Relaxed structures from a DFT study of the intrinsic stacking fault on (111) in a random diamond-cubic Ge0.917Sn0.083 alloy

They can include metastable forms and reference structures, such as a clean host or a free molecule. Learned potentials proposed many of the starting structures, and made any amorphous part.

The alloy (Ge132Sn12), relaxed in r2SCAN:
144
Lattice="12.2041 -7.046 0 0 14.0921 0 0 -2.3487 19.9651" pbc="T T T"
Ge 2.025 8.184 0.292
Ge 10.159 -5.872 0.436
Ge 8.195 -2.366 0.394
Ge 12.2 -2.341 0.423
Ge 10.192 1.179 0.425
Ge 6.213 1.301 0.448
Ge 4.055 4.698 0.389
Ge 8.149 4.707 0.429
Ge 12.184 4.701 0.436
Ge 6.119 8.189 0.384
Sn 4.041 11.619 0.436
Ge 1.921 1.259 0.452
Ge 10.188 -5.883 2.912
Ge 8.245 -2.413 2.863
Ge 2.031 1.178 2.913
Ge 10.131 1.185 2.9
Ge 6.117 1.319 2.894
Ge 0.001 4.657 2.901
Ge 4.065 4.68 2.862
Ge 8.146 4.716 2.887
Ge 12.169 4.728 2.921
Sn 2.022 8.216 2.906
Ge 6.122 8.243 2.857
Ge 3.962 -2.395 3.014
Ge 6.1 5.878 3.596
Ge 8.158 -4.736 3.707
Sn 6.121 -1.154 3.726
Ge 10.204 -1.159 3.711
Ge 0.009 2.323 3.732
Ge 4.062 2.365 3.726
Ge 2.03 5.742 3.73
Ge 10.151 5.898 3.721
Ge 1.981 -1.166 3.774
Ge 8.137 2.397 3.758
Ge 12.093 2.412 3.771
Ge 4.15 9.409 3.817
Ge 8.05 -4.725 6.183
Ge 2.036 -1.185 6.244
Ge 10.164 -1.057 6.177
Ge 0.108 2.292 6.192
Ge 4.077 2.298 6.216
Ge 8.141 2.346 6.242
Ge 12.184 2.386 6.239
Ge 1.992 5.822 6.178
Sn 6.098 5.848 6.201
Ge 10.197 5.905 6.197
Ge 6.092 -1.189 6.325
Ge 4.039 9.419 6.261
Ge 0.034 -0.016 7.043
Ge 8.114 0.007 7.041
Ge 10.159 3.575 7.03
Ge 0.017 7.07 6.991
Ge 3.942 7.081 6.969
Ge 6.073 -3.543 7.093
Sn 10.186 -3.504 7.052
Ge 4.049 -0.023 7.08
Ge 6.09 3.397 7.09
Ge 2.081 3.497 7.057
Ge 8.216 7.089 7.095
Ge 2.011 10.584 7.054
Ge 8.039 -0.056 9.489
Ge 0.018 0.029 9.515
Ge 2.049 3.461 9.537
Ge 10.172 3.671 9.477
Ge 0.088 6.99 9.459
Ge 2.005 10.599 9.542
Ge 6.108 -3.514 9.556
Ge 4.037 -0.01 9.556
Ge 6.112 3.456 9.555
Sn 4.068 7.03 9.561
Ge 8.188 7.087 9.574
Ge 10.182 -3.506 9.66
Sn 10.162 1.19 10.278
Ge 8.117 4.715 10.336
Ge 10.227 -5.868 10.38
Ge 4.058 -2.355 10.38
Ge 8.112 -2.346 10.376
Ge 6.075 1.127 10.377
Ge 2.024 1.153 10.378
Ge 4.075 4.557 10.421
Ge 0.062 4.685 10.364
Ge 12.202 4.765 10.354
Ge 1.952 8.282 10.416
Ge 6.194 8.283 10.396
Ge 10.293 -5.828 12.842
Ge 8.119 4.612 12.821
Ge 0.074 4.685 12.849
Ge 8.093 -2.373 12.854
Ge 4.043 -2.336 12.888
Ge 6.057 1.137 12.87
Ge 2.047 1.182 12.872
Ge 4.081 4.666 12.91
Ge 2.024 8.229 12.897
Ge 6.02 8.283 12.86
Ge 0.003 11.799 12.856
Sn 10.171 1.152 13.039
Ge 10.198 -3.484 13.577
Ge 6.07 -3.513 13.714
Ge 0.054 0.027 13.728
Ge 4.038 0.011 13.691
Ge 2.056 3.497 13.735
Ge 6.113 3.474 13.713
Ge 4.058 7.047 13.691
Sn 8.148 7.059 13.736
Ge 2.003 10.579 13.7
Ge 7.99 -0.091 13.774
Ge 10.184 3.66 13.755
Ge 0.129 6.951 13.766
Ge 6.058 -3.542 16.21
Sn 10.157 -3.519 16.208
Ge 7.976 -0.051 16.241
Ge 0.027 -0.009 16.23
Ge 4.035 0.025 16.179
Ge 2.083 3.498 16.237
Ge 6.128 3.514 16.213
Ge 10.17 3.679 16.229
Ge 0.146 6.974 16.215
Ge 4.102 7.041 16.209
Ge 2.003 10.573 16.189
Ge 8.132 7.023 16.357
Ge 4.034 -2.327 16.909
Sn 10.174 1.169 17.025
Ge 4.108 4.688 17.021
Ge 2.076 8.233 17.01
Ge 10.194 -5.982 17.115
Ge 7.999 -2.331 17.125
Ge 2.027 1.169 17.065
Ge 6.036 1.194 17.063
Ge 0.115 4.695 17.106
Ge 8.114 4.695 17.118
Ge 6.109 8.22 17.063
Ge 0.024 11.769 17.081
Sn 4.072 -2.226 19.508
Ge 2.007 1.212 19.546
Ge 6.121 1.241 19.537
Ge 4.084 4.689 19.497
Ge 1.907 8.148 19.457
Ge 6.213 8.149 19.519
Ge 10.215 -5.894 19.566
Ge 12.2 -2.371 19.56
Ge 8.152 -2.338 19.592
Ge 10.16 1.178 19.641
Ge 8.152 4.675 19.588
Ge 12.176 4.702 19.566

The alloy (Ge132Sn12), relaxed in r2SCAN:
144
Lattice="12.2041 -7.046 0 0 14.0921 0 2.034 1.1743 19.9641" pbc="T T T"
Ge 2.027 8.185 0.303
Ge 8.194 -2.36 0.384
Ge 12.199 -2.336 0.413
Ge 10.19 1.171 0.426
Ge 6.213 1.297 0.445
Ge 4.051 4.692 0.386
Ge 8.148 4.706 0.429
Ge 12.186 4.701 0.449
Ge 6.121 8.175 0.384
Ge 10.157 8.209 0.443
Sn 4.03 11.611 0.426
Ge 1.905 1.262 0.453
Ge 8.244 -2.408 2.855
Ge 12.205 -2.387 2.898
Ge 2.023 1.182 2.916
Ge 10.13 1.179 2.903
Ge 6.12 1.315 2.892
Ge 4.064 4.677 2.858
Ge 8.146 4.716 2.886
Ge 12.171 4.73 2.93
Sn 2.022 8.218 2.915
Ge 6.123 8.236 2.857
Ge 10.188 8.205 2.915
Ge 3.953 11.694 3.006
Ge 6.099 5.874 3.593
Ge 12.209 -4.719 3.738
Sn 6.115 -1.158 3.719
Ge 10.204 -1.162 3.717
Ge 4.064 2.364 3.723
Ge 2.033 5.743 3.728
Ge 10.152 5.899 3.723
Ge 8.158 9.361 3.699
Ge 8.138 2.398 3.758
Ge 12.091 2.414 3.774
Ge 4.154 9.411 3.817
Ge 1.981 12.932 3.78
Ge 12.309 -4.75 6.201
Ge 10.165 -1.06 6.186
Ge 4.085 2.3 6.215
Ge 8.145 2.349 6.243
Ge 12.182 2.392 6.242
Ge 1.999 5.825 6.176
Sn 6.1 5.845 6.195
Ge 10.2 5.91 6.195
Ge 8.054 9.373 6.176
Ge 6.089 -1.195 6.32
Ge 4.042 9.424 6.261
Ge 2.037 12.917 6.25
Ge 8.106 0.005 7.033
Ge 12.226 0.024 6.984
Ge 2.086 3.497 7.048
Ge 10.157 3.586 7.035
Ge 3.952 7.085 6.966
Sn 10.182 -3.507 7.074
Ge 4.054 -0.019 7.083
Ge 6.096 3.398 7.099
Ge 12.236 7.031 7.056
Ge 8.213 7.092 7.076
Ge 6.077 10.544 7.098
Ge 2.01 10.59 7.05
Ge 12.299 -0.06 9.447
Ge 8.025 -0.059 9.479
Ge 2.053 3.457 9.521
Ge 10.166 3.687 9.484
Ge 8.182 7.088 9.548
Ge 12.216 7.069 9.536
Ge 2.005 10.604 9.536
Ge 4.044 -0.008 9.559
Ge 6.119 3.46 9.569
Sn 4.088 7.034 9.558
Ge 6.116 10.568 9.565
Ge 10.174 -3.516 9.691
Sn 10.156 1.193 10.22
Ge 12.274 -2.368 10.348
Ge 8.104 -2.337 10.392
Ge 6.076 1.132 10.398
Ge 2.026 1.152 10.371
Ge 4.072 4.56 10.409
Ge 8.115 4.741 10.357
Ge 12.202 4.755 10.385
Ge 10.203 8.202 10.397
Ge 1.967 8.283 10.387
Ge 6.216 8.275 10.426
Ge 4.065 11.733 10.366
Ge 12.362 -2.331 12.821
Ge 8.001 -2.312 12.87
Ge 2.028 1.181 12.861
Ge 6.051 1.173 12.902
Ge 4.094 4.677 12.891
Ge 8.114 4.718 12.859
Ge 12.214 4.718 12.903
Ge 10.179 8.097 12.862
Ge 2.081 8.239 12.857
Ge 6.136 8.23 12.911
Ge 4.043 11.736 12.866
Sn 10.165 1.165 12.962
Sn 10.187 -3.513 13.712
Ge 4.024 -0.011 13.691
Ge 12.356 -0.05 13.67
Ge 2.094 3.5 13.728
Ge 6.114 3.531 13.697
Ge 4.1 7.043 13.686
Ge 8.136 7.027 13.728
Ge 12.234 7.055 13.712
Ge 2.036 10.555 13.681
Ge 6.052 10.564 13.736
Ge 8.002 -0.044 13.788
Ge 10.147 3.648 13.757
Ge 4.035 -0.003 16.182
Ge 2.058 3.502 16.229
Ge 6.081 3.548 16.183
Ge 10.039 3.532 16.226
Ge 4.116 7.03 16.204
Ge 8.153 7.046 16.221
Ge 12.209 7.167 16.196
Ge 2.146 10.522 16.153
Ge 6.123 10.566 16.238
Ge 10.163 -3.542 16.342
Ge 8.061 -0.031 16.259
Sn 12.214 -0.023 16.27
Ge 6.05 1.201 16.931
Ge 4.06 4.698 17.045
Ge 6.132 8.211 17.027
Ge 4.085 11.752 16.997
Ge 12.228 -2.484 17.138
Ge 8.14 -2.36 17.086
Ge 2.05 1.186 17.066
Ge 10.032 1.215 17.079
Ge 8.076 4.726 17.066
Sn 12.222 4.698 17.068
Ge 2.161 8.246 17.089
Ge 10.158 8.214 17.092
Ge 3.926 11.665 19.448
Ge 8.248 -2.431 19.535
Sn 6.093 1.301 19.525
Ge 4.037 4.736 19.532
Ge 8.155 4.762 19.538
Ge 6.113 8.207 19.501
Ge 12.247 -2.384 19.581
Ge 1.999 1.172 19.557
Ge 10.185 1.196 19.56
Ge 2.039 8.211 19.55
Ge 10.192 8.194 19.57
Ge 12.2 4.699 19.671

The alloy (Ge132Sn12), relaxed in r2SCAN:
144
Lattice="12.2041 -7.046 0 0 14.0921 0 -2.034 1.1743 19.9643" pbc="T T T"
Ge 2.026 8.178 0.292
Ge 8.199 -2.362 0.39
Ge 10.194 1.171 0.426
Ge -0.002 4.71 0.408
Ge 4.066 4.69 0.378
Ge 8.146 4.708 0.436
Ge 6.134 8.187 0.386
Ge 10.161 8.209 0.438
Sn 4.041 11.614 0.443
Ge -0.019 11.746 0.44
Ge 1.921 1.245 0.453
Ge 6.212 1.304 0.457
Ge 8.247 -2.411 2.861
Ge 2.032 1.172 2.913
Ge 10.131 1.18 2.901
Ge 6.115 1.32 2.903
Ge 0.001 4.66 2.891
Ge 4.072 4.676 2.852
Ge 8.143 4.719 2.893
Sn 2.02 8.214 2.909
Ge 6.129 8.243 2.858
Ge 10.188 8.205 2.913
Ge -0.035 11.774 2.922
Ge 3.959 11.697 3.02
Ge 6.097 5.882 3.599
Sn 6.12 -1.155 3.729
Ge 10.204 -1.159 3.714
Ge 0.01 2.324 3.721
Ge 4.059 2.369 3.732
Ge 2.034 5.738 3.719
Ge 10.153 5.898 3.72
Ge 8.159 9.361 3.709
Ge 8.138 2.399 3.759
Ge 4.152 9.41 3.815
Ge -0.116 9.459 3.773
Ge 1.975 12.927 3.783
Ge 10.163 -1.057 6.18
Ge 0.11 2.292 6.182
Ge 4.074 2.309 6.224
Ge 8.14 2.35 6.242
Ge 1.993 5.819 6.166
Sn 6.093 5.856 6.203
Ge 10.2 5.909 6.192
Ge -0.029 9.434 6.242
Ge 8.049 9.372 6.186
Ge 6.087 -1.19 6.329
Ge 4.039 9.423 6.261
Ge 2.025 12.912 6.253
Sn 10.194 -3.509 7.044
Ge 8.11 0.008 7.037
Ge 10.151 3.586 7.037
Ge 0.023 7.064 6.983
Ge 3.935 7.085 6.967
Ge 2.004 10.581 7.047
Ge 0.025 -0.009 7.062
Ge 4.042 -0.017 7.07
Ge 6.095 3.406 7.094
Ge 2.072 3.5 7.065
Ge 8.221 7.088 7.082
Ge 6.073 10.548 7.111
Ge 0.101 6.98 9.449
Ge 8.038 -0.06 9.482
Ge 0.005 0.035 9.545
Ge 4.025 -0.004 9.538
Ge 2.033 3.462 9.549
Ge 10.164 3.686 9.488
Ge 1.996 10.592 9.53
Ge 6.115 -3.521 9.585
Ge 10.195 -3.518 9.648
Ge 6.12 3.466 9.561
Sn 4.06 7.032 9.557
Ge 8.195 7.081 9.554
Sn 10.176 1.192 10.223
Ge 4.04 11.743 10.35
Ge 10.203 -5.863 10.414
Ge 8.145 -2.352 10.364
Ge 6.064 1.129 10.351
Ge 2.02 1.154 10.393
Ge 4.068 4.557 10.403
Ge 0.046 4.689 10.392
Ge 8.117 4.735 10.385
Ge 1.949 8.283 10.43
Ge 6.208 8.251 10.384
Ge 0 11.806 10.363
Ge 8.217 -2.328 12.832
Ge 6.046 1.15 12.834
Ge 6.12 8.104 12.843
Ge 3.954 11.793 12.837
Ge 10.174 -5.861 12.894
Ge 2.011 1.189 12.893
Ge 4.063 4.649 12.881
Ge 0.058 4.692 12.89
Ge 8.122 4.712 12.903
Ge 2.046 8.23 12.919
Ge -0.008 11.786 12.866
Sn 10.207 1.179 12.966
Ge 10.216 -3.504 13.711
Ge -0.007 0.019 13.708
Ge 4.025 0.012 13.699
Ge 8.025 -0.042 13.656
Ge 2.045 3.516 13.71
Ge 6.09 3.487 13.697
Ge 10.181 3.649 13.739
Ge 4.083 7.004 13.677
Ge 8.149 7.053 13.714
Ge 1.993 10.586 13.73
Sn 6.088 10.551 13.729
Ge 0.126 6.975 13.818
Ge 10.196 -3.532 16.221
Ge 4.028 -0.019 16.201
Ge 2.012 3.543 16.19
Ge 5.981 3.482 16.186
Ge 10.291 3.514 16.192
Ge 4.093 7.04 16.188
Ge 8.14 7.165 16.197
Ge 2.061 10.572 16.237
Ge -0.017 14.095 16.193
Sn 8.097 -0.019 16.261
Ge 0.08 7.012 16.29
Ge 6.092 10.544 16.352
Ge 2.009 1.193 16.915
Ge 4.027 4.714 17.031
Ge 2.092 8.217 17.044
Ge 0.036 11.764 17.022
Ge 10.19 -5.855 17.057
Ge 8.158 -2.481 17.133
Ge 4.076 -2.344 17.07
Ge 5.955 1.212 17.121
Ge 10.284 1.198 17.056
Ge -0.003 4.678 17.082
Sn 8.132 4.696 17.068
Ge 6.088 8.208 17.089
Ge 10.167 1.162 19.526
Sn 2.044 1.292 19.512
Ge 4.101 4.758 19.517
Ge 2.063 8.214 19.512
Ge -0.13 11.667 19.465
Ge 4.182 11.673 19.525
Ge 8.182 -2.383 19.576
Ge 6.111 1.197 19.59
Ge -0.025 4.722 19.555
Ge 6.125 8.192 19.568
Ge 10.139 8.219 19.552
Ge 8.122 4.698 19.67

The alloy (Ge132Sn12), relaxed in r2SCAN:
144
Lattice="12.2041 -7.046 0 0 14.0921 0 2.034 1.1743 19.9637" pbc="T T T"
Ge 1.994 8.174 0.294
Ge 8.205 -2.356 0.376
Ge 12.198 -2.346 0.43
Ge 10.199 1.181 0.445
Ge 6.225 1.305 0.435
Ge 4.052 4.684 0.403
Ge 8.15 4.72 0.444
Ge 6.115 8.168 0.395
Ge 10.167 8.219 0.432
Sn 4.019 11.607 0.446
Ge 1.917 1.255 0.454
Ge 12.19 4.701 0.461
Ge 8.249 -2.409 2.851
Ge 12.203 -2.392 2.908
Ge 2.029 1.177 2.919
Ge 10.133 1.185 2.918
Ge 6.124 1.316 2.887
Ge 4.066 4.671 2.873
Ge 8.143 4.723 2.899
Ge 12.171 4.73 2.942
Sn 2.004 8.213 2.909
Ge 6.12 8.23 2.865
Ge 10.191 8.213 2.908
Ge 3.948 11.693 3.022
Ge 6.095 5.873 3.616
Ge 12.212 -4.724 3.74
Sn 6.117 -1.16 3.716
Ge 10.202 -1.161 3.722
Ge 4.065 2.358 3.73
Ge 2.029 5.738 3.728
Ge 10.15 5.906 3.723
Ge 8.156 9.359 3.699
Ge 8.136 2.401 3.761
Ge 12.088 2.414 3.794
Ge 4.142 9.403 3.813
Ge 1.978 12.93 3.794
Ge 12.311 -4.757 6.202
Ge 10.161 -1.059 6.191
Ge 4.082 2.298 6.223
Ge 8.141 2.354 6.244
Ge 1.99 5.82 6.172
Sn 6.096 5.85 6.22
Ge 10.199 5.916 6.195
Ge 8.052 9.371 6.177
Ge 6.089 -1.195 6.319
Ge 12.18 2.389 6.26
Ge 4.036 9.418 6.259
Ge 2.037 12.911 6.264
Ge 8.105 0.013 7.033
Ge 12.225 0.017 6.998
Ge 10.155 3.593 7.034
Ge 3.934 7.082 6.969
Sn 10.186 -3.509 7.065
Ge 4.057 -0.022 7.09
Ge 6.094 3.399 7.107
Ge 2.082 3.498 7.055
Ge 12.238 7.028 7.062
Ge 8.22 7.096 7.095
Ge 6.075 10.542 7.096
Ge 2.012 10.584 7.065
Ge 12.297 -0.068 9.464
Ge 8.03 -0.048 9.478
Ge 2.047 3.46 9.533
Ge 10.167 3.698 9.481
Ge 12.224 7.066 9.538
Ge 4.05 -0.009 9.567
Ge 6.116 3.461 9.575
Sn 4.058 7.03 9.556
Ge 8.19 7.092 9.573
Ge 2.007 10.595 9.553
Ge 6.114 10.567 9.566
Ge 10.182 -3.516 9.677
Sn 10.164 1.207 10.212
Ge 12.262 -2.378 10.376
Ge 8.117 -2.336 10.362
Ge 6.078 1.136 10.406
Ge 2.032 1.153 10.369
Ge 4.068 4.561 10.409
Ge 8.112 4.739 10.362
Ge 12.207 4.751 10.386
Ge 10.226 8.216 10.403
Ge 1.949 8.28 10.424
Ge 6.189 8.26 10.396
Ge 4.068 11.731 10.371
Ge 12.253 -2.392 12.846
Ge 8.103 -2.261 12.808
Ge 2.055 1.176 12.837
Ge 8.114 4.74 12.843
Ge 6.017 8.162 12.844
Ge 10.29 8.158 12.849
Ge 4.082 11.736 12.85
Ge 6.064 1.189 12.892
Sn 10.184 1.215 12.94
Ge 4.05 4.658 12.871
Ge 12.236 4.716 12.883
Ge 2.021 8.223 12.888
Ge 10.194 -1.286 13.615
Ge 2.067 12.947 13.646
Ge 12.261 -4.726 13.701
Ge 6.092 -1.155 13.706
Ge 4.036 2.344 13.694
Ge 8.029 2.438 13.733
Ge 2.038 5.865 13.696
Ge 6.061 5.851 13.681
Ge 10.176 5.853 13.687
Ge 4.049 9.383 13.674
Sn 8.144 9.381 13.715
Ge 12.316 2.416 13.776
Ge 2.129 12.992 16.123
Ge 12.24 -4.742 16.209
Ge 6.088 -1.191 16.204
Sn 10.176 -1.229 16.228
Ge 12.238 2.285 16.228
Ge 4.065 2.366 16.178
Ge 8.115 2.424 16.204
Ge 2.081 5.837 16.195
Ge 6.072 5.876 16.187
Ge 10.064 5.939 16.171
Ge 4.055 9.377 16.181
Ge 8.109 9.377 16.334
Ge 6.103 1.189 16.914
Ge 2.08 1.179 17.046
Ge 4.089 4.688 17.035
Ge 8.091 4.752 17.041
Ge 2.043 8.166 17.042
Ge 6.074 8.193 17.04
Ge 4.048 11.736 16.97
Ge 8.037 -2.406 17.115
Ge 12.337 -2.432 17.077
Ge 10.151 1.266 17.059
Sn 12.219 4.747 17.067
Ge 10.172 8.242 17.076
Ge 3.918 11.658 19.443
Sn 6.11 1.291 19.523
Ge 4.038 4.73 19.54
Ge 8.165 4.778 19.536
Ge 2.006 8.182 19.535
Ge 6.089 8.198 19.524
Ge 8.238 -2.431 19.565
Ge 12.261 -2.376 19.551
Ge 2.009 1.166 19.557
Ge 10.212 1.21 19.563
Ge 10.2 8.205 19.573
Ge 12.198 4.712 19.684

The alloy (Ge132Sn12), relaxed in r2SCAN:
144
Lattice="12.2041 -7.046 0 0 14.0921 0 -2.034 1.1743 19.9634" pbc="T T T"
Ge 2.003 8.177 0.284
Ge 8.176 -2.359 0.423
Ge 10.186 1.183 0.449
Ge 6.227 1.295 0.432
Ge -0.014 4.707 0.394
Ge 4.073 4.688 0.404
Ge 8.146 4.715 0.441
Ge 6.116 8.185 0.396
Ge 10.151 8.216 0.421
Sn 4.051 11.605 0.427
Ge 1.93 1.244 0.478
Ge -0.02 11.748 0.47
Ge 8.234 -2.41 2.886
Ge 2.038 1.171 2.933
Ge 10.129 1.187 2.92
Ge 6.127 1.315 2.885
Ge -0.001 4.656 2.882
Ge 4.078 4.676 2.873
Ge 8.145 4.724 2.898
Sn 2.01 8.211 2.903
Ge 6.123 8.243 2.866
Ge 10.186 8.209 2.9
Ge -0.035 11.773 2.946
Ge 3.965 11.692 3.008
Ge 6.103 5.883 3.614
Sn 6.113 -1.151 3.739
Ge 10.205 -1.161 3.716
Ge 0.008 2.323 3.726
Ge 4.074 2.362 3.733
Ge 2.031 5.735 3.719
Ge 10.153 5.906 3.726
Ge 8.16 9.356 3.713
Ge 8.135 2.403 3.764
Ge 4.145 9.406 3.811
Ge -0.112 9.457 3.791
Ge 1.988 12.92 3.787
Ge 10.166 -1.058 6.184
Ge 0.105 2.291 6.19
Ge 4.085 2.3 6.226
Ge 8.139 2.355 6.247
Ge 1.99 5.816 6.167
Sn 6.097 5.854 6.219
Ge 10.199 5.916 6.199
Ge 8.052 9.366 6.189
Ge 6.087 -1.189 6.335
Ge -0.023 9.434 6.258
Ge 4.036 9.419 6.257
Ge 2.04 12.906 6.257
Ge 8.11 0.013 7.035
Ge 10.152 3.592 7.035
Ge 0.021 7.065 6.994
Ge 3.93 7.083 6.966
Sn 10.185 -3.507 7.063
Ge 0.037 -0.015 7.056
Ge 4.049 -0.02 7.093
Ge 6.093 3.404 7.111
Ge 2.079 3.493 7.054
Ge 8.217 7.091 7.104
Ge 6.071 10.545 7.097
Ge 2.013 10.582 7.063
Ge 0.021 0.023 9.535
Ge 8.035 -0.049 9.478
Ge 2.04 3.451 9.535
Ge 10.161 3.697 9.483
Ge 0.091 6.982 9.461
Ge 2.009 10.593 9.55
Ge 6.108 -3.52 9.563
Ge 4.038 -0.01 9.566
Ge 6.113 3.465 9.58
Sn 4.05 7.032 9.557
Ge 8.185 7.085 9.58
Ge 10.177 -3.513 9.674
Sn 10.166 1.208 10.223
Ge 10.222 -5.875 10.391
Ge 8.111 -2.337 10.364
Ge 2.03 1.148 10.396
Ge 6.074 1.131 10.382
Ge 4.059 4.561 10.406
Ge 0.055 4.674 10.365
Ge 8.112 4.734 10.387
Ge 1.945 8.282 10.435
Ge 6.185 8.266 10.385
Ge 4.064 11.735 10.376
Ge 0.006 11.796 10.367
Ge 10.287 -5.931 12.833
Ge 8.097 -2.263 12.813
Ge 0.046 4.664 12.828
Ge 6.017 8.174 12.827
Ge 4.081 -2.352 12.858
Ge 2.061 1.166 12.877
Ge 6.064 1.177 12.856
Ge 4.043 4.658 12.867
Ge 8.116 4.731 12.881
Ge 2.02 8.229 12.903
Ge 0.041 11.756 12.853
Sn 10.191 1.215 12.953
Ge 10.191 -1.292 13.61
Ge 2.058 -1.174 13.683
Ge 6.089 -1.145 13.711
Ge 0.045 2.336 13.676
Ge 4.068 2.342 13.69
Ge 8.011 2.401 13.735
Ge 2.03 5.866 13.702
Ge 6.047 5.87 13.657
Ge 10.21 5.856 13.67
Ge 4.056 9.39 13.676
Sn 8.143 9.377 13.721
Ge 0.112 9.479 13.792
Ge 5.995 5.939 16.145
Ge 10.266 5.947 16.147
Ge 2.062 -1.183 16.182
Ge 6.07 -1.201 16.211
Sn 10.179 -1.242 16.222
Ge 0.027 2.345 16.17
Ge 8.079 2.276 16.2
Ge 4.097 2.354 16.175
Ge 2.048 5.867 16.205
Ge 4.062 9.399 16.182
Ge 0.026 9.447 16.256
Ge 8.12 9.352 16.346
Ge 2.061 1.175 16.893
Ge 10.162 1.251 17.037
Ge 4.065 4.705 17.019
Ge 2.048 8.216 17.032
Ge 4.064 11.725 17.01
Ge 0.02 11.792 17.01
Ge 10.217 -5.848 17.075
Ge 8.025 -2.413 17.118
Ge 6.078 1.131 17.07
Ge 0.122 4.623 17.098
Sn 8.129 4.737 17.053
Ge 6.055 8.218 17.07
Ge 10.133 1.166 19.525
Sn 2.047 1.29 19.505
Ge 4.107 4.76 19.521
Ge 2.044 8.205 19.519
Ge -0.141 11.677 19.47
Ge 4.192 11.656 19.495
Ge 8.139 -2.36 19.578
Ge 6.139 1.179 19.575
Ge -0.007 4.717 19.577
Ge 6.103 8.197 19.568
Ge 10.152 8.216 19.578
Ge 8.125 4.711 19.674

The alloy (Ge132Sn12), relaxed in r2SCAN:
144
Lattice="12.2041 -7.046 0 0 14.0921 0 0 -2.3487 19.9624" pbc="T T T"
Ge 2.014 8.169 0.301
Ge 10.156 -5.863 0.428
Ge 8.193 -2.377 0.405
Ge 12.196 -2.355 0.438
Ge 10.198 1.177 0.426
Ge 4.056 4.688 0.393
Ge 8.147 4.726 0.429
Ge 6.114 8.177 0.399
Sn 4.04 11.607 0.43
Ge 1.927 1.253 0.463
Ge 6.21 1.296 0.46
Ge 12.187 4.704 0.451
Ge 10.186 -5.876 2.907
Ge 8.245 -2.419 2.873
Ge 12.202 -2.395 2.913
Ge 2.035 1.178 2.924
Ge 10.135 1.187 2.905
Ge 6.116 1.317 2.905
Ge 4.066 4.678 2.867
Ge 8.143 4.73 2.888
Ge 12.172 4.731 2.933
Sn 2.014 8.213 2.914
Ge 6.121 8.238 2.868
Ge 3.962 -2.396 3.011
Ge 6.097 5.88 3.61
Ge 8.156 -4.736 3.717
Sn 6.12 -1.156 3.732
Ge 10.202 -1.159 3.721
Ge 0.009 2.321 3.738
Ge 4.065 2.368 3.739
Ge 2.028 5.74 3.732
Ge 10.152 5.908 3.717
Ge 1.985 -1.164 3.784
Ge 8.137 2.407 3.752
Ge 12.092 2.416 3.786
Ge 4.147 9.409 3.815
Ge 8.05 -4.724 6.19
Ge 10.162 -1.058 6.19
Ge 0.108 2.291 6.198
Ge 4.082 2.303 6.229
Ge 8.141 2.357 6.236
Ge 1.989 5.82 6.178
Sn 6.097 5.853 6.214
Ge 10.2 5.916 6.191
Ge 2.039 -1.182 6.255
Ge 6.092 -1.192 6.332
Ge 12.181 2.389 6.255
Ge 4.036 9.419 6.26
Ge 8.11 0.017 7.036
Ge 10.154 3.589 7.029
Ge 0.017 7.065 7.002
Ge 3.935 7.08 6.971
Ge 6.069 -3.551 7.102
Sn 10.186 -3.513 7.066
Ge 0.035 -0.016 7.054
Ge 4.053 -0.023 7.087
Ge 6.095 3.403 7.105
Ge 2.081 3.495 7.06
Ge 8.22 7.091 7.097
Ge 2.013 10.583 7.062
Ge 0.019 0.024 9.529
Ge 8.035 -0.047 9.482
Ge 2.048 3.453 9.536
Ge 10.163 3.688 9.476
Ge 0.085 6.979 9.472
Ge 2.008 10.593 9.55
Ge 6.104 -3.529 9.569
Ge 4.043 -0.015 9.562
Ge 6.117 3.465 9.574
Sn 4.057 7.024 9.561
Ge 8.19 7.085 9.574
Ge 10.181 -3.525 9.679
Ge 8.111 -2.342 10.346
Sn 10.162 1.208 10.251
Ge 10.225 -5.885 10.411
Ge 4.062 -2.359 10.385
Ge 2.032 1.148 10.377
Ge 6.072 1.136 10.384
Ge 4.068 4.555 10.421
Ge 0.059 4.665 10.368
Ge 8.117 4.738 10.367
Ge 1.949 8.278 10.424
Ge 6.191 8.257 10.394
Ge 0.001 11.802 10.354
Ge 8.098 -2.262 12.785
Ge 2.057 1.171 12.849
Ge 0.051 4.65 12.832
Ge 8.12 4.741 12.85
Ge 6.026 8.164 12.839
Ge 0.029 11.775 12.835
Ge 10.289 -5.945 12.864
Ge 4.077 -2.347 12.871
Ge 6.054 1.193 12.861
Ge 4.052 4.651 12.888
Ge 2.025 8.227 12.887
Sn 10.18 1.227 12.99
Ge 10.19 -1.301 13.588
Sn 8.147 -4.703 13.718
Ge 2.039 -1.15 13.665
Ge 6.105 -1.133 13.688
Ge 0.057 2.319 13.695
Ge 4.042 2.33 13.714
Ge 7.991 2.441 13.734
Ge 10.194 5.834 13.709
Ge 2.033 5.864 13.696
Ge 6.069 5.854 13.678
Ge 4.061 9.381 13.673
Ge 0.13 9.506 13.754
Sn 10.159 -1.337 16.191
Ge 6.09 -1.164 16.18
Ge 2.03 -1.142 16.156
Ge 0.036 2.289 16.197
Ge 4.04 2.338 16.209
Ge 7.98 2.465 16.201
Ge 2.061 5.856 16.195
Ge 6.092 5.885 16.18
Ge 10.174 5.861 16.214
Ge 4.094 9.381 16.178
Ge 0.136 9.529 16.203
Ge 8.122 -4.741 16.341
Ge 4.049 -2.334 16.88
Ge 2.045 1.152 17.045
Sn 10.169 1.295 17.042
Ge 4.096 4.688 17.008
Ge 2.055 8.219 16.997
Ge 6.093 8.186 17.042
Ge 10.198 -5.888 17.057
Ge 7.997 -2.429 17.147
Ge 6.059 1.181 17.05
Ge 0.122 4.582 17.08
Ge 8.106 4.761 17.059
Ge 0.04 11.817 17.071
Ge 10.214 -5.886 19.544
Sn 4.074 -2.233 19.496
Ge 2.004 1.203 19.546
Ge 6.131 1.236 19.542
Ge 4.078 4.682 19.503
Ge 1.896 8.133 19.461
Ge 6.214 8.126 19.517
Ge 12.199 -2.399 19.554
Ge 8.151 -2.343 19.62
Ge 8.15 4.697 19.559
Ge 12.177 4.709 19.572
Ge 10.159 1.193 19.662
